Relaxed structures from a DFT study of gaseous ZrCl2(NMe2)2; name: dichlorobis(dimethylamido)zirconium

They can include metastable forms and fragments. An ion may have rearranged or come apart. Learned potentials proposed many of the starting structures.

The neutral form of ZrCl2(NMe2)2 (4 C, 2 Cl, 12 H, 2 N and 1 Zr atoms, singlet), relaxed in ωB97X-D3(BJ):
21
pbc="F F F"
Zr -1.015 0.662 0.416
Cl -1.455 2.809 -0.529
Cl -2.708 -0.075 1.908
C 1.205 0.254 2.648
N 0.755 0.651 1.329
C 1.794 1.204 0.474
H 1.63 1.112 3.201
H 1.984 -0.528 2.585
H 0.362 -0.147 3.23
H 1.377 1.487 -0.512
H 2.602 0.472 0.289
H 2.24 2.117 0.907
C -2.116 -0.701 -1.832
N -0.862 -0.626 -1.098
C 0.188 -1.467 -1.628
H -2.536 -1.723 -1.822
H -1.998 -0.373 -2.881
H -2.877 -0.038 -1.374
H 1.102 -1.356 -1.026
H -0.103 -2.534 -1.611
H 0.429 -1.201 -2.675

The cation of ZrCl2(NMe2)2 (4 C, 2 Cl, 12 H, 2 N and 1 Zr atoms, charge +1, doublet), relaxed in ωB97X-D3(BJ):
21
pbc="F F F"
Zr -1.419 -0.569 -0.393
Cl -3.181 -0.323 1.096
Cl -1.588 -2.027 -2.188
C -0.73 2.354 -0.068
N -0.568 1.139 -0.866
C 0.233 1.32 -2.077
H -1.349 2.157 0.821
H 0.253 2.728 0.262
H -1.223 3.142 -0.661
H 0.31 0.375 -2.637
H -0.23 2.073 -2.736
H 1.249 1.659 -1.816
C 1.342 -2.077 0.228
N 0.27 -1.3 0.804
C 0.402 -0.995 2.209
H 2.313 -1.597 0.44
H 1.358 -3.077 0.698
H 1.207 -2.196 -0.856
H -0.445 -0.393 2.566
H 1.349 -0.456 2.386
H 0.446 -1.937 2.788

The anion of ZrCl2(NMe2)2 (4 C, 2 Cl, 12 H, 2 N and 1 Zr atoms, charge -1, doublet), relaxed in ωB97X-D3(BJ):
21
pbc="F F F"
Zr -0.705 0.17 0.397
Cl -1.635 2.428 -0.096
Cl -1.517 -1.663 1.877
C 0.718 1.335 2.633
N 1.031 0.699 1.375
C 2.44 0.592 1.129
H 1.092 2.381 2.689
H 1.122 0.78 3.508
H -0.38 1.388 2.777
H 2.618 0.096 0.16
H 2.965 -0.002 1.91
H 2.941 1.586 1.092
C -2.304 -0.915 -1.757
N -0.906 -0.727 -1.448
C -0.028 -1.213 -2.472
H -2.577 -1.986 -1.879
H -2.617 -0.375 -2.677
H -2.938 -0.524 -0.935
H 1.022 -1.046 -2.179
H -0.154 -2.304 -2.657
H -0.188 -0.702 -3.449
